Relaxed point defects in BiSc3B4O12 (R32)

Each is one defect in a periodic cell, named by the atoms that it adds and removes. Nearby atoms may have rearranged, and its site needn't be the most stable one. Unless it was free, the lattice is the bulk crystal's, which may come from another functional.

One O vacancy (B16Bi4O47Sc12, charge +2), loosely relaxed in r2SCAN:
79
Lattice="-4.906 -8.4975 0 4.906 -8.4975 0 0 -5.665 10.5476" pbc="T T T"
Sc 2.181 -13.215 0.019
Sc -2.706 -12.271 0.076
B 2.596 -6.738 0.45
O 2.252 -7.964 0.929
O 2.208 -5.585 1.016
O -0.916 -7.544 1.17
O 0.635 -12.576 1.324
B 0.003 -11.345 1.342
O 0.743 -10.179 1.305
B -2.284 -7.579 1.276
O -3.041 -6.425 1.288
O -1.215 -4.101 1.278
O -1.371 -11.308 1.391
O 3.932 -10.198 1.385
O -2.978 -8.789 1.373
B -0.449 -2.977 1.429
O 0.913 -3.117 1.601
Sc 2.314 -9.45 2.542
Bi 0.109 -5.675 2.649
Sc -2.653 -10.32 2.746
Sc 0.622 -14.085 2.758
O 2.179 -11.083 3.804
O 0.969 -8.36 3.763
B 0.047 -16.955 3.947
O 0.79 -15.789 3.938
O -0.808 -13.198 3.879
B 2.817 -12.283 3.911
O -1.078 -9.581 3.853
B -0.402 -8.395 3.868
O 3.58 -8.367 3.853
O 2.071 -13.448 3.961
O -4.22 -9.673 4.018
O -1.044 -7.17 4.015
O -0.714 -3.94 4.011
B -2.166 -13.101 4.052
O 1.926 -5.711 4.094
O -2.692 -11.843 4.203
Sc 2.226 -7.447 5.24
Sc 2.297 -15.13 5.285
Sc -4.43 -11.322 5.323
Bi -0.01 -11.318 5.266
O -0.901 -18.824 6.494
O 2.1 -16.748 6.508
O -1.152 -15.284 6.453
B -0.496 -14.089 6.524
O 0.884 -14.07 6.485
O -4.195 -12.966 6.636
B 2.642 -10.301 6.593
B -2.225 -9.485 6.628
O 1.999 -9.082 6.599
O 0.648 -6.867 6.594
B 0.008 -5.648 6.63
O 3.532 -14.079 6.676
O -1.132 -12.861 6.651
O 1.886 -11.448 6.718
O -0.851 -9.657 6.68
O -3.051 -10.567 6.752
Bi 0.029 -17.045 7.84
Sc 2.088 -13.169 7.862
Sc -2.698 -12.286 7.922
Sc 0.417 -8.552 7.874
O 1.844 -14.891 9.04
B 2.561 -16.052 9.141
O -2.807 -13.943 9.112
O -0.965 -7.534 9.069
O -1.393 -11.3 9.25
O 0.749 -19.954 9.288
O -1.148 -18.509 9.342
O 1.873 -17.237 9.307
O -0.918 -15.429 9.326
B -2.254 -15.172 9.267
O 0.657 -12.534 9.274
B -0.015 -11.317 9.267
O 0.695 -10.134 9.267
B -0.566 -19.732 9.476
O -3.214 -16.176 9.49
O 3.502 -12.365 9.843
Bi 0.153 -6.04 10.421
Sc 0.386 -14.276 10.505

One O vacancy (B16Bi4O47Sc12, charge +1, atomic moments summing to 0.7 μB), loosely relaxed in r2SCAN:
79
Lattice="-4.906 -8.4975 0 4.906 -8.4975 0 0 -5.665 10.5476" pbc="T T T"
Sc -2.696 -4.69 0.033
Bi -4.766 -8.507 0.265
B 2.543 -6.712 0.423
O 2.24 -7.943 0.92
O 2.149 -5.559 0.979
O -0.77 -7.513 1.219
O -1.185 -4.016 1.241
O 0.64 -12.599 1.333
B 0.009 -11.366 1.339
O 0.754 -10.203 1.305
B -2.132 -7.525 1.348
O -1.365 -11.321 1.366
O -2.833 -8.725 1.449
O -2.841 -6.348 1.376
B -0.433 -2.883 1.396
O 3.922 -10.121 1.464
O 0.935 -3.002 1.511
Sc 2.283 -9.448 2.566
Bi 0.096 -5.659 2.647
Sc 0.603 -14.129 2.745
Sc -2.622 -10.337 2.749
O 0.952 -8.295 3.709
O 2.14 -11.083 3.809
O -1.062 -9.568 3.845
B -0.414 -8.368 3.845
O -0.816 -13.204 3.864
B 2.783 -12.283 3.926
O 3.569 -8.4 3.886
B 0.036 -16.973 3.963
O 0.773 -15.802 3.963
O 2.041 -13.45 3.981
B -2.168 -13.105 4.041
O -4.212 -9.684 4.01
O -1.075 -7.154 3.997
O -0.746 -3.919 4.03
O 1.919 -5.711 4.071
O -2.708 -11.849 4.203
Sc 2.209 -7.449 5.232
Sc 2.277 -15.142 5.295
Sc -4.448 -11.32 5.345
Bi -0.009 -11.313 5.307
O 1.883 -9.159 6.428
O 2.073 -16.773 6.502
O -1.196 -15.276 6.455
B -0.516 -14.097 6.539
O 0.864 -14.102 6.514
B 2.592 -10.328 6.528
O 3.957 -10.329 6.474
O 0.625 -6.871 6.544
B -0.012 -5.659 6.624
O 3.512 -14.091 6.662
O -4.219 -12.972 6.654
O -1.146 -12.865 6.67
O 1.872 -11.498 6.707
O -0.891 -9.688 6.689
B -2.259 -9.513 6.654
O -3.094 -10.59 6.814
Bi 0.005 -17.03 7.874
Sc 2.1 -13.196 7.888
Sc 0.407 -8.511 7.885
Sc -2.72 -12.351 7.973
O 1.872 -14.914 9.04
O -0.988 -7.645 9.023
B 2.578 -16.097 9.127
O -2.962 -16.359 9.167
B -2.201 -15.216 9.183
O -2.777 -13.989 9.151
O 0.699 -10.168 9.233
O 1.802 -17.249 9.321
O -0.832 -15.379 9.299
O 0.629 -12.561 9.254
O -1.405 -11.31 9.262
B -0.025 -11.335 9.253
O 0.74 -20.059 9.399
O -1.08 -18.514 9.36
B -0.573 -19.762 9.489
O 3.399 -12.344 9.765
Sc -2.717 -17.905 10.546
Sc 0.432 -14.295 10.492

One Sc vacancy (B16Bi4O48Sc11, charge -3), loosely relaxed in r2SCAN:
79
Lattice="-4.906 -8.4975 0 4.906 -8.4975 0 0 -5.665 10.5476" pbc="T T T"
Bi -4.836 -8.496 0.002
Sc 2.176 -3.822 0.024
O -3.184 -6.476 1.036
O 0.576 -12.641 1.225
O 2.024 -5.497 1.175
O -1.24 -4.039 1.234
O -1.411 -11.361 1.33
B -2.314 -7.528 1.274
B -0.025 -11.394 1.384
O 3.755 -10.12 1.45
O -2.945 -8.758 1.406
O -0.992 -7.357 1.356
B -0.535 -2.866 1.378
O 0.835 -2.925 1.443
O -0.951 -15.394 1.48
B 2.593 -6.7 1.528
O 0.699 -10.295 1.604
O 1.725 -7.628 2.007
Bi 0.074 -5.904 2.527
Sc 0.444 -14.242 2.556
Sc -2.673 -10.382 2.661
Sc 2.153 -9.55 2.685
O 2.219 -13.703 3.617
O -0.769 -13.137 3.802
B 2.799 -12.465 3.838
O 2.01 -11.338 3.847
O 0.735 -15.85 3.895
O -4.2 -9.723 3.941
O -1.183 -9.727 3.931
B 0.021 -17.031 3.972
B -2.14 -13.175 4.011
O -2.834 -12 4.002
B -0.401 -8.628 4.143
O 3.56 -8.548 4.061
O -0.772 -3.908 4.075
O -2.8 -14.361 4.195
O -0.9 -7.351 4.162
O 0.942 -8.859 4.379
Sc 2.307 -15.158 5.176
Sc -4.422 -11.333 5.273
Bi 0.154 -11.329 5.27
Sc 2.305 -7.506 5.369
O 0.942 -13.806 6.168
O -0.905 -15.308 6.386
B -0.401 -14.034 6.403
O -2.795 -8.303 6.352
O -0.775 -18.762 6.47
O 3.56 -14.114 6.487
O -2.835 -10.664 6.545
B -2.139 -9.49 6.535
O -4.198 -12.942 6.606
O -1.179 -12.931 6.615
B 0.02 -5.633 6.576
O 2.004 -11.325 6.7
B 2.797 -10.201 6.708
O -0.767 -9.532 6.744
O 0.732 -6.815 6.653
O 2.22 -8.961 6.93
Sc 2.153 -13.113 7.864
Sc -2.673 -12.282 7.887
Bi 0.071 -16.764 8.018
Sc 0.444 -8.425 7.99
O 1.724 -15.037 8.54
O 0.697 -12.371 8.946
B 2.592 -15.966 9.019
O 0.835 -19.741 9.103
O -2.942 -13.907 9.14
O 3.753 -12.542 9.095
O -0.953 -7.275 9.068
B -0.534 -19.798 9.167
O -0.992 -15.312 9.195
O -1.411 -11.301 9.217
B -0.025 -11.271 9.164
O -1.238 -18.622 9.311
B -2.314 -15.137 9.274
O 0.578 -10.024 9.322
O 2.02 -17.168 9.372
O -3.187 -16.188 9.511
Sc 2.172 -18.844 10.524

One Sc vacancy (B16Bi4O48Sc11, charge -2, atomic moments summing to 0.9 μB), loosely relaxed in r2SCAN:
79
Lattice="-4.906 -8.4975 0 4.906 -8.4975 0 0 -5.665 10.5476" pbc="T T T"
Bi -4.855 -8.498 0.002
Sc 2.178 -3.817 0.022
O -3.147 -6.457 1.066
O 0.586 -12.622 1.227
O 2.021 -5.482 1.202
O -1.232 -4.04 1.23
O -1.408 -11.344 1.323
B -2.31 -7.535 1.279
B -0.029 -11.385 1.372
O 3.747 -10.119 1.446
O -2.951 -8.755 1.401
O -0.977 -7.396 1.362
B -0.533 -2.863 1.371
O 0.837 -2.907 1.427
O -0.953 -15.386 1.469
B 2.592 -6.695 1.527
O 0.698 -10.282 1.58
O 1.721 -7.627 1.998
Bi 0.089 -5.912 2.531
Sc 0.443 -14.238 2.563
Sc -2.684 -10.375 2.663
Sc 2.177 -9.535 2.699
O 2.209 -13.701 3.628
O -0.782 -13.143 3.808
B 2.796 -12.466 3.833
O 2.013 -11.334 3.843
O 0.733 -15.848 3.895
O -4.205 -9.722 3.946
O -1.178 -9.724 3.929
B 0.02 -17.028 3.973
B -2.155 -13.173 4.002
O -2.841 -11.995 4.001
B -0.394 -8.625 4.137
O 3.557 -8.541 4.058
O -0.769 -3.914 4.053
O -0.896 -7.347 4.152
O 2.077 -5.861 4.169
O 0.947 -8.851 4.371
Sc 2.299 -15.161 5.174
Sc -4.424 -11.331 5.275
Bi 0.152 -11.331 5.279
Sc 2.302 -7.504 5.378
O 0.946 -13.814 6.175
O 2.087 -16.802 6.375
O -0.901 -15.313 6.394
B -0.396 -14.037 6.409
O -0.775 -18.759 6.488
O 3.557 -14.121 6.49
O -2.841 -10.668 6.548
B -2.151 -9.492 6.544
O -4.203 -12.944 6.602
O -1.177 -12.935 6.617
B 0.02 -5.635 6.575
O 2.005 -11.331 6.703
B 2.792 -10.201 6.711
O -0.777 -9.527 6.738
O 0.731 -6.817 6.653
O 2.209 -8.965 6.918
Sc 2.17 -13.126 7.849
Sc -2.68 -12.289 7.886
Bi 0.079 -16.752 8.008
Sc 0.444 -8.43 7.982
O 1.721 -15.037 8.55
B 2.593 -15.968 9.022
O 0.699 -12.379 8.968
O 0.837 -19.758 9.119
O -2.953 -13.911 9.145
O 3.749 -12.547 9.098
O -0.951 -7.278 9.077
B -0.532 -19.802 9.175
O -0.98 -15.277 9.189
O -1.407 -11.318 9.223
B -0.028 -11.276 9.175
O -1.231 -18.626 9.317
B -2.311 -15.131 9.269
O 0.585 -10.039 9.319
O 2.021 -17.179 9.35
O -3.156 -16.204 9.484
Sc 2.179 -18.849 10.522

One B vacancy (B15Bi4O48Sc12, charge -3), loosely relaxed in r2SCAN:
79
Lattice="-4.906 -8.4975 0 4.906 -8.4975 0 0 -5.665 10.5476" pbc="T T T"
Sc -2.639 -4.656 0.043
Bi -4.894 -8.548 0.072
O 2.081 -7.824 1.141
O 2.242 -5.461 1.128
O -1.176 -3.899 1.14
O -1.35 -11.25 1.177
O 0.766 -10.159 1.23
O -0.869 -7.6 1.201
B 2.825 -6.669 1.215
O 0.918 -2.754 1.212
O 0.66 -12.534 1.319
B 0.017 -11.314 1.26
B -0.453 -2.774 1.287
B -2.231 -7.498 1.369
O -2.826 -6.268 1.41
O -0.72 -15.312 1.461
O 3.836 -10.026 1.468
O -3.007 -8.626 1.461
Sc 2.179 -9.398 2.621
Sc 0.496 -14.126 2.688
Sc -2.588 -10.321 2.665
Bi 0.141 -6.308 2.9
O 1.053 -8.117 3.652
O -0.888 -13.022 3.781
O -1.04 -10.077 3.772
O -3.034 -12.005 3.873
O 1.878 -11.031 3.86
B 0.034 -16.994 3.981
O 0.637 -15.757 3.989
B -2.251 -13.115 3.961
O -4.128 -9.648 3.987
O 3.574 -8.564 3.984
O 1.785 -13.346 4.136
B 2.579 -12.229 4.05
O -1.365 -7.02 4.084
O -2.827 -14.303 4.242
O 3.917 -12.263 4.17
Bi -0.059 -11.268 5.11
Sc -4.473 -11.342 5.227
Sc 2.202 -7.555 5.232
Sc 2.176 -15.122 5.319
O -0.805 -18.635 6.453
O 1.888 -16.848 6.501
O -1.104 -15.476 6.504
O 1.905 -9.227 6.486
O -4.294 -12.95 6.616
O -2.926 -10.71 6.583
B 2.732 -10.324 6.582
B -2.267 -9.506 6.589
O 0.71 -6.846 6.602
B -0.019 -5.679 6.628
B -0.525 -14.22 6.657
O 0.839 -14.162 6.724
O 3.518 -14.232 6.701
O -1.273 -13.089 6.725
O -0.912 -9.489 6.707
O 2.196 -11.544 6.766
Bi 0.015 -16.984 7.89
Sc 2.226 -13.161 7.938
Sc -2.722 -12.346 7.907
Sc 0.449 -8.514 7.864
O -2.847 -16.387 9.101
O -2.939 -14.017 9.119
O -0.831 -7.506 9.133
B 2.705 -16.037 9.225
B -2.212 -15.177 9.165
O 2.009 -14.859 9.214
O 0.685 -12.523 9.24
O 3.756 -12.547 9.213
O -1.382 -11.353 9.231
B -0.007 -11.336 9.22
O 0.682 -10.149 9.188
O 0.897 -19.864 9.286
B -0.474 -19.847 9.263
O -1.129 -18.642 9.287
O 2.004 -17.212 9.32
O -0.844 -15.167 9.288
Sc 0.491 -14.191 10.495
Sc 2.208 -9.497 10.523

One B vacancy (B15Bi4O48Sc12, charge -2, atomic moments summing to 0.9 μB), loosely relaxed in r2SCAN:
79
Lattice="-4.906 -8.4975 0 4.906 -8.4975 0 0 -5.665 10.5476" pbc="T T T"
Sc -2.627 -4.65 0.042
Sc 2.198 -3.844 0.021
Bi -4.905 -8.529 0.064
O 2.087 -7.856 1.143
O 0.751 -10.159 1.243
O -0.851 -7.577 1.177
B 2.791 -6.678 1.235
O 2.148 -5.492 1.187
O -1.173 -3.893 1.153
O 0.664 -12.535 1.304
O -1.36 -11.266 1.262
B 0.013 -11.322 1.28
B -2.222 -7.492 1.345
B -0.452 -2.77 1.314
O 0.925 -2.755 1.271
O -0.745 -15.277 1.434
O -2.993 -8.626 1.424
O -2.829 -6.273 1.388
O 3.842 -10.016 1.47
Sc 2.185 -9.427 2.622
Sc 0.496 -14.124 2.667
Sc -2.627 -10.274 2.665
Bi 0.095 -6.361 2.894
O 1.059 -8.104 3.65
O -0.818 -12.97 3.809
O 1.853 -11.098 3.846
O -2.939 -11.938 3.944
O -1.08 -9.891 3.878
O -1.466 -7.347 3.949
B 0.007 -16.992 3.987
O 0.586 -15.744 3.998
O 1.936 -13.454 4.04
B -2.187 -13.076 3.978
B 2.623 -12.262 4.01
O -4.137 -9.635 3.991
O 3.55 -8.587 3.999
O -2.784 -14.273 4.193
O 3.96 -12.229 4.154
Bi -0.047 -11.217 5.197
Sc 2.229 -7.518 5.236
Sc 2.147 -15.166 5.306
Sc -4.458 -11.325 5.251
O -0.835 -18.681 6.488
O 1.905 -16.832 6.52
O -1.122 -15.439 6.528
O 1.897 -9.211 6.466
B -0.518 -14.195 6.631
O 3.516 -14.212 6.608
O -4.275 -12.955 6.617
O -2.945 -10.69 6.631
B 2.7 -10.325 6.562
B -2.268 -9.499 6.623
O 0.696 -6.851 6.572
B -0.014 -5.673 6.599
O 0.851 -14.155 6.654
O -1.238 -13.038 6.699
O 2.104 -11.535 6.707
O -0.908 -9.502 6.748
Bi 0.001 -17.003 7.917
Sc 2.227 -13.156 7.904
Sc -2.711 -12.349 7.92
Sc 0.465 -8.506 7.882
O -2.851 -16.4 9.138
O -2.924 -14.029 9.116
O -0.834 -7.494 9.125
B 2.702 -16.03 9.203
B -2.206 -15.192 9.184
O 2.003 -14.853 9.169
O 0.69 -12.531 9.211
O 3.746 -12.537 9.171
O -1.373 -11.353 9.235
B 0.002 -11.34 9.219
O 0.694 -10.151 9.204
O 0.895 -19.873 9.292
B -0.474 -19.844 9.267
O -1.125 -18.635 9.337
O 1.996 -17.204 9.311
O -0.835 -15.199 9.305
Sc 0.503 -14.195 10.482

One Bi vacancy (B16Bi3O48Sc12, charge -3), loosely relaxed in r2SCAN:
79
Lattice="-4.906 -8.4975 0 4.906 -8.4975 0 0 -5.665 10.5476" pbc="T T T"
Sc 0.504 -8.496 -0.001
Sc -2.706 -4.689 0
O -0.775 -7.301 1.143
O 1.795 -5.517 1.135
O -1.028 -4.182 1.138
O 1.984 -7.845 1.34
B -2.159 -7.463 1.327
B 2.631 -6.632 1.321
B -0.479 -2.9 1.319
O 0.895 -2.852 1.335
O 0.756 -12.481 1.37
O -1.375 -11.409 1.367
B 0 -11.33 1.358
O 0.617 -10.1 1.367
O -2.88 -6.291 1.352
O -0.971 -14.974 1.534
O 3.637 -10.347 1.526
O -2.682 -8.669 1.533
Bi 0.005 -5.662 2.544
Sc 0.454 -14.193 2.615
Sc -2.711 -10.297 2.612
Sc 2.25 -9.503 2.611
O -0.815 -13.092 3.88
O 1.936 -11.149 3.88
O -1.127 -9.742 3.88
B -0.003 -16.995 3.961
O 0.671 -15.797 3.978
O 2.001 -13.51 3.976
B -2.189 -13.151 3.965
B 2.668 -12.314 3.968
O -2.899 -11.98 3.966
O -4.211 -9.68 3.975
B -0.489 -8.523 3.964
O 0.88 -8.493 3.962
O 3.529 -8.511 3.974
O -1.182 -7.341 4.043
O 2.04 -5.844 4.045
O -0.868 -3.815 4.046
Sc 2.21 -15.168 5.276
Sc -4.435 -11.329 5.272
Bi 0.002 -11.33 5.282
Sc 2.215 -7.494 5.272
O -0.865 -18.844 6.5
O 2.035 -16.815 6.501
O -1.18 -15.321 6.503
O 0.88 -14.166 6.582
O 3.529 -14.15 6.572
B -0.489 -14.138 6.582
O -4.211 -12.979 6.57
O -2.9 -10.68 6.578
B 2.671 -10.347 6.578
B -2.192 -9.508 6.581
O 2.001 -9.153 6.569
O 0.673 -6.861 6.567
B -0.003 -5.665 6.584
O -1.129 -12.921 6.666
O 1.941 -11.513 6.666
O -0.817 -9.563 6.666
Sc 2.244 -13.156 7.935
Sc -2.71 -12.361 7.932
Sc 0.457 -8.47 7.929
Bi -0.003 -16.995 7.996
O -2.684 -13.991 9.014
O 3.639 -12.315 9.02
O -0.968 -7.684 9.011
B -0.479 -19.76 9.227
O 0.896 -19.806 9.208
O -2.877 -16.37 9.196
B 2.633 -16.027 9.224
B -2.159 -15.197 9.22
O 1.983 -14.815 9.204
O 0.615 -12.561 9.179
O -1.378 -11.254 9.179
B -0.003 -11.331 9.187
O 0.753 -10.18 9.176
O -1.027 -18.478 9.407
O 1.799 -17.143 9.41
O -0.775 -15.356 9.406
Sc 2.198 -9.477 10.544

One interstitial O atom (B16Bi4O49Sc12, charge -2), loosely relaxed in r2SCAN:
81
Lattice="-4.906 -8.4975 0 4.906 -8.4975 0 0 -5.665 10.5476" pbc="T T T"
Sc 2.207 -13.16 0.014
Bi 4.819 -8.542 0.026
Sc 2.159 -3.899 0.105
O 2.318 -8.07 0.85
O -0.895 -7.508 1.094
O 0.726 -10.185 1.197
B 2.764 -6.802 1.159
O 1.925 -5.718 1.194
O -1.194 -4.015 1.196
O 0.671 -12.553 1.315
O -1.372 -11.354 1.328
B 0.005 -11.356 1.284
B -2.262 -7.532 1.259
O -2.934 -6.347 1.288
O -0.798 -15.206 1.411
O -2.964 -8.709 1.423
B -0.44 -2.915 1.435
O 3.904 -10.146 1.518
O 0.926 -3.025 1.557
Sc 2.237 -9.5 2.553
Sc 0.491 -14.162 2.653
Sc -2.619 -10.314 2.691
Bi 0.062 -5.944 2.718
O 0.891 -7.988 3.041
O -0.923 -9.681 3.668
O -0.838 -13.213 3.832
O 1.918 -11.196 3.754
O 0.709 -15.814 3.944
O 2.112 -13.569 3.864
B 2.709 -12.333 3.903
B 0.01 -16.998 3.968
O -4.18 -9.675 3.993
B -0.124 -8.5 4.015
O 3.527 -8.508 3.971
B -2.177 -13.135 4.051
O -2.761 -11.892 4.109
O -0.854 -3.765 4.099
O 1.93 -5.761 4.206
O -0.965 -7.325 4.278
O 0.795 -8.992 5.08
Bi 0.055 -11.068 5.235
Sc 2.26 -15.171 5.256
Sc -4.42 -11.332 5.281
Sc 2.205 -7.501 5.333
O -1.027 -15.348 6.399
O 0.902 -13.974 6.409
O -0.807 -18.787 6.516
O 1.908 -16.78 6.516
B -0.466 -14.084 6.505
O 3.522 -14.139 6.608
O -4.253 -12.929 6.634
O -1.221 -12.983 6.744
O -2.994 -10.64 6.692
B -2.307 -9.463 6.722
O 0.724 -6.794 6.744
B -0.004 -5.633 6.658
O 1.917 -11.27 6.76
B 2.76 -10.191 6.789
O -0.956 -9.507 6.926
O 2.354 -8.915 7.125
Sc 2.16 -13.095 7.834
Bi -0.13 -16.954 7.877
Sc -2.714 -12.325 7.935
Sc 0.438 -8.462 7.996
O 1.768 -14.888 8.934
B 2.555 -16.004 9.117
O 3.706 -12.536 9.11
O -0.978 -7.384 9.114
O -2.994 -13.957 9.182
O 0.649 -12.524 9.185
B -0.038 -11.33 9.248
B -0.523 -19.834 9.256
O 0.839 -19.842 9.27
O 1.925 -17.202 9.31
O -1.407 -11.34 9.255
O 0.645 -10.136 9.307
O -1.203 -18.639 9.385
O -0.99 -15.271 9.359
B -2.362 -15.157 9.369
O -3.154 -16.265 9.563
Sc 0.437 -14.21 10.457

One interstitial O atom (B16Bi4O49Sc12, charge -1, atomic moments summing to 0.9 μB), loosely relaxed in r2SCAN:
81
Lattice="-4.906 -8.4975 0 4.906 -8.4975 0 0 -5.665 10.5476" pbc="T T T"
Sc 2.203 -13.173 0.019
Bi 4.85 -8.532 0.012
Sc 2.182 -3.906 0.099
O 2.282 -8.063 0.91
O -0.87 -7.482 1.138
O 0.721 -10.195 1.207
B 2.754 -6.797 1.184
O 1.934 -5.698 1.207
O -1.174 -4.087 1.247
O 0.669 -12.561 1.32
O -1.378 -11.362 1.344
B -0.002 -11.363 1.293
B -2.244 -7.529 1.282
O -2.936 -6.354 1.292
O -0.802 -15.217 1.416
O -2.941 -8.711 1.42
B -0.439 -2.952 1.425
O 3.89 -10.194 1.474
O 0.922 -3.054 1.544
Sc 2.264 -9.545 2.541
Sc 0.482 -14.172 2.654
Sc -2.663 -10.327 2.683
Bi 0.031 -5.843 2.728
O 0.804 -8.123 3.033
O -1.039 -9.699 3.747
O 1.96 -11.193 3.774
O 2.095 -13.566 3.864
O -0.825 -13.163 3.865
B 2.722 -12.349 3.905
B -0.022 -16.995 3.975
O 0.676 -15.809 3.97
B -2.181 -13.137 4.048
O -4.225 -9.68 3.979
B -0.293 -8.496 3.979
O 3.493 -8.5 3.976
O -2.803 -11.917 4.094
O -0.828 -3.826 4.079
O -1.052 -7.299 4.194
O 1.963 -5.792 4.182
O 0.78 -8.872 4.959
Bi 0.028 -11.155 5.219
Sc 2.239 -15.162 5.267
Sc -4.426 -11.32 5.295
Sc 2.257 -7.448 5.397
O 0.916 -13.942 6.412
O -0.806 -18.775 6.529
O 1.961 -16.777 6.527
O -1.02 -15.302 6.469
B -0.446 -14.046 6.524
O 3.526 -14.129 6.603
O -4.242 -12.928 6.632
O -1.185 -12.915 6.702
O 1.927 -11.291 6.747
O -2.949 -10.635 6.667
B -2.252 -9.463 6.674
O 0.722 -6.795 6.745
B -0.004 -5.629 6.657
B 2.752 -10.196 6.768
O -0.879 -9.515 6.822
O 2.294 -8.925 7.053
Sc 2.179 -13.087 7.849
Bi -0.06 -16.965 7.926
Sc -2.707 -12.314 7.929
Sc 0.439 -8.458 8.021
O 1.774 -14.885 8.947
B 2.565 -15.996 9.127
O 3.721 -12.533 9.13
O -0.97 -7.383 9.117
O -2.971 -13.955 9.178
O 0.652 -12.524 9.191
O -1.402 -11.33 9.249
B -0.031 -11.329 9.249
B -0.511 -19.829 9.251
O 0.853 -19.831 9.256
O 1.935 -17.2 9.321
O 0.652 -10.134 9.309
O -1.185 -18.628 9.366
O -0.972 -15.277 9.375
B -2.342 -15.161 9.37
O -3.137 -16.267 9.555
Sc 0.442 -14.203 10.473

One interstitial Sc atom (B16Bi4O48Sc13, charge +3), loosely relaxed in r2SCAN:
81
Lattice="-4.906 -8.4975 0 4.906 -8.4975 0 0 -5.665 10.5476" pbc="T T T"
Sc 2.212 -13.154 0.062
Sc -2.614 -12.378 0.114
O 2.109 -7.921 1.081
B 2.776 -6.738 1.218
O 2.127 -5.543 1.248
O 0.63 -12.572 1.343
O 0.777 -10.201 1.288
O -1.282 -3.847 1.272
O -0.745 -15.301 1.363
O -1.369 -11.28 1.394
B 0.008 -11.342 1.351
O 3.973 -9.98 1.401
O -3.057 -8.655 1.422
B -0.453 -2.769 1.356
B -2.242 -7.566 1.49
O -2.684 -6.29 1.463
O 0.902 -3.022 1.485
O -0.818 -7.811 1.662
Sc 0.451 -14.202 2.59
Sc 2.289 -9.441 2.55
Bi 0.038 -5.418 2.628
Sc -2.728 -10.319 2.714
B -0.544 -8.167 3.091
O -1.16 -9.372 3.6
O 0.86 -8.201 3.571
B 0.012 -16.96 3.948
O 0.757 -15.799 3.931
O -0.938 -13.345 3.873
B 2.719 -12.192 3.949
O 2.143 -10.969 3.888
O 3.542 -8.349 3.876
O -1.124 -7.015 3.938
O 1.829 -13.264 4.049
O -4.277 -9.684 4.026
B -2.276 -13.079 4.064
O 1.747 -5.634 4.135
O -0.823 -3.893 4.075
O -2.741 -11.801 4.214
Sc 2.318 -7.347 5.149
Sc 2.174 -15.033 5.196
Bi 0.176 -11.867 5.274
Sc -0.382 -8.528 5.337
Sc -4.509 -11.261 5.385
O 1.652 -9.136 6.226
O -2.428 -8.32 6.176
O 0.76 -13.97 6.431
B 2.493 -10.252 6.411
O 3.852 -10.135 6.397
O 0.487 -6.933 6.438
O -1.192 -15.386 6.546
B -0.609 -14.159 6.61
O 3.435 -14.086 6.581
B -0.099 -5.651 6.57
O -4.269 -12.995 6.674
O -1.303 -12.974 6.69
O 1.892 -11.459 6.715
B -2.22 -9.58 6.694
O -0.859 -9.864 6.847
O -3.202 -10.492 6.906
Sc 2.174 -13.122 7.948
Bi -0.002 -17.104 7.991
Sc -2.756 -12.356 8.022
Sc 0.49 -8.644 8.133
B 2.659 -16.058 9.144
O 1.934 -14.894 9.074
O -2.804 -14.072 9.121
O -0.879 -7.536 9.081
B -2.171 -15.268 9.224
O 3.615 -12.441 9.167
B -0.495 -19.843 9.303
O -1.029 -18.554 9.326
O 1.957 -17.246 9.258
O -2.906 -16.438 9.253
O -0.802 -15.399 9.336
O 0.589 -12.617 9.257
O -1.41 -11.355 9.335
B -0.041 -11.399 9.317
O 0.707 -10.231 9.37
O 0.852 -20.02 9.457
Sc 0.517 -14.282 10.501
Bi -4.881 -14.123 10.519

One interstitial Sc atom (B16Bi4O48Sc13, charge +2, atomic moments summing to 0.8 μB), loosely relaxed in r2SCAN:
81
Lattice="-4.906 -8.4975 0 4.906 -8.4975 0 0 -5.665 10.5476" pbc="T T T"
Sc 2.197 -13.146 0.03
Sc -2.608 -12.381 0.093
O 2.097 -7.91 1.153
B 2.773 -6.728 1.25
O 2.123 -5.535 1.243
O 0.618 -12.57 1.304
B -0.005 -11.341 1.337
O 0.768 -10.201 1.298
O -1.309 -3.825 1.258
B -0.47 -2.754 1.328
O -0.749 -15.295 1.367
O -1.38 -11.275 1.373
O 3.964 -9.962 1.4
O -3.053 -8.656 1.388
O -2.709 -6.298 1.403
O 0.886 -3.003 1.433
B -2.244 -7.562 1.45
O -0.817 -7.777 1.637
Sc 0.466 -14.18 2.591
Sc 2.276 -9.468 2.571
Bi 0.024 -5.41 2.649
Sc -2.768 -10.319 2.686
B -0.57 -8.148 3.086
O -1.251 -9.323 3.523
O 0.838 -8.263 3.583
O -0.948 -13.253 3.754
O 0.709 -15.79 3.943
O 1.964 -13.407 3.92
B 2.73 -12.266 3.923
O 2.093 -11.062 3.876
O 3.508 -8.377 3.905
O -1.092 -7.008 3.932
B -0.02 -16.959 3.961
B -2.274 -13.064 4.005
O -4.297 -9.678 4.024
O 1.772 -5.646 4.097
O -0.799 -3.865 4.07
O -2.79 -11.805 4.188
Sc 2.163 -15.049 5.21
Bi 0.148 -11.67 5.207
Sc 2.262 -7.35 5.156
Sc -0.423 -8.67 5.329
Sc -4.492 -11.264 5.392
O -2.462 -8.372 6.129
O 1.67 -9.134 6.278
O 3.855 -10.157 6.419
O 0.47 -6.972 6.438
O -1.282 -15.369 6.547
B 2.496 -10.258 6.463
O 0.818 -14.271 6.641
O 3.451 -14.079 6.57
O -4.225 -13.034 6.648
B -0.086 -5.676 6.559
B -0.558 -14.202 6.655
O -1.173 -12.971 6.734
O 1.869 -11.451 6.749
B -2.235 -9.567 6.775
O -3.193 -10.522 6.92
O -0.898 -9.778 7.062
Sc 2.155 -13.148 7.944
Bi 0 -17.045 7.967
Sc -2.699 -12.369 7.992
Sc 0.502 -8.599 8.127
O -2.796 -14.066 9.121
O 3.619 -12.416 9.137
O -0.856 -7.517 9.123
O 1.962 -17.216 9.229
B 2.68 -16.032 9.188
B -2.149 -15.253 9.23
O 1.995 -14.85 9.192
B -0.481 -19.825 9.262
O -1.009 -18.529 9.297
O -2.865 -16.429 9.259
O -0.775 -15.365 9.331
O 0.616 -12.596 9.289
B -0.025 -11.382 9.329
O 0.865 -20.015 9.415
O -1.395 -11.366 9.352
O 0.714 -10.212 9.375
Bi 0.012 -22.591 10.499
Sc 0.524 -14.254 10.541
